Relaxed structures: In0.25Ga0.75As0.6875Sb0.3125/GaAs0.5Sb0.5 on InP(001)

Each layer is strained to the substrate's lattice, and an alloy is one quasirandom cell.

A superlattice of the two layers (As32Ga43In5Sb16), relaxed in r2SCAN:
96
Lattice="8.3226 0 0 0 8.3226 0 0 0 35.3693" pbc="T T T"
Ga 4.261 4.069 0.716
Ga 8.22 4.154 0.691
In 8.285 0.006 0.793
Ga 4.2 0.072 0.822
As 2.178 0.024 2.235
Sb 2.086 4.143 2.179
As 6.231 4.145 2.214
As 6.143 0.013 2.329
Ga 2.126 6.335 3.645
Ga 2.112 1.993 3.699
Ga 6.204 2.093 3.683
Ga 6.191 6.227 3.664
As 0.006 2.043 4.988
As 0.024 6.273 4.957
As 4.144 2.063 5.146
As 4.124 6.255 5.116
In 0.128 4.16 6.515
Ga 4.067 4.171 6.488
In 0.021 8.317 6.616
Ga 4.147 8.306 6.579
Sb 6.143 4.228 8.04
As 6.129 8.26 8.037
As 2.204 0.014 8.141
As 2.223 4.139 8.116
Ga 2.152 6.225 9.495
Ga 6.178 6.351 9.543
Ga 2.237 2.09 9.591
In 6.106 1.981 9.654
Sb 0.002 6.208 11.023
Sb 0.104 2.128 11.127
Sb 4.157 6.275 11.19
As 4.069 2.043 11.288
Ga 4.224 4.091 12.671
Ga 8.224 4.19 12.701
Ga 4.107 0.062 12.791
In 0.05 8.3 12.839
As 6.134 0.015 14.22
Sb 2.075 4.179 14.199
As 6.216 4.15 14.163
As 2.187 0.003 14.356
Ga 6.211 2.074 15.6
Ga 6.201 6.255 15.591
Ga 2.098 2.037 15.734
Ga 2.112 6.302 15.753
As 8.277 2.056 17.011
As 8.274 6.269 17.023
As 4.197 2.081 17.084
As 4.205 6.25 17.096
Ga 8.279 0.019 18.446
Ga 8.23 4.144 18.364
Ga 4.255 4.164 18.448
Ga 4.191 0.005 18.494
As 2.054 0.017 19.838
As 6.256 0.012 19.886
Sb 2.054 4.157 19.89
As 6.27 4.15 19.869
Ga 6.312 6.244 21.237
Ga 6.253 2.077 21.293
Ga 1.982 6.366 21.316
Ga 2.069 1.97 21.37
As 4.188 2.037 22.724
As 8.296 2.049 22.73
As 8.283 6.281 22.729
Sb 4.174 6.268 22.778
Ga 8.317 4.161 24.069
Ga 8.229 0.008 24.173
Ga 4.158 4.03 24.176
Ga 4.268 0.115 24.282
Sb 2.052 0.037 25.725
As 6.284 0.047 25.704
Sb 2.042 4.118 25.718
Sb 6.272 4.132 25.714
Ga 6.246 6.366 27.14
Ga 6.347 1.973 27.256
Ga 2.082 6.239 27.252
Ga 1.958 2.076 27.369
Sb 4.186 2.039 28.791
As 8.279 2.036 28.804
Sb 4.199 6.288 28.789
Sb 8.289 6.267 28.785
Ga 8.208 4.05 30.231
Ga 0.001 0.092 30.343
Ga 4.29 4.159 30.307
Ga 4.149 0.007 30.453
Sb 2.07 4.133 31.721
As 2.037 0.037 31.822
As 6.275 0.029 31.767
As 6.268 4.126 31.761
Ga 6.337 6.247 33.099
Ga 6.239 2.068 33.206
Ga 1.967 6.303 33.206
Ga 2.087 2.03 33.313
As 8.282 2.142 34.62
As 8.273 6.181 34.617
Sb 4.192 6.264 34.633
As 4.203 2.041 34.676
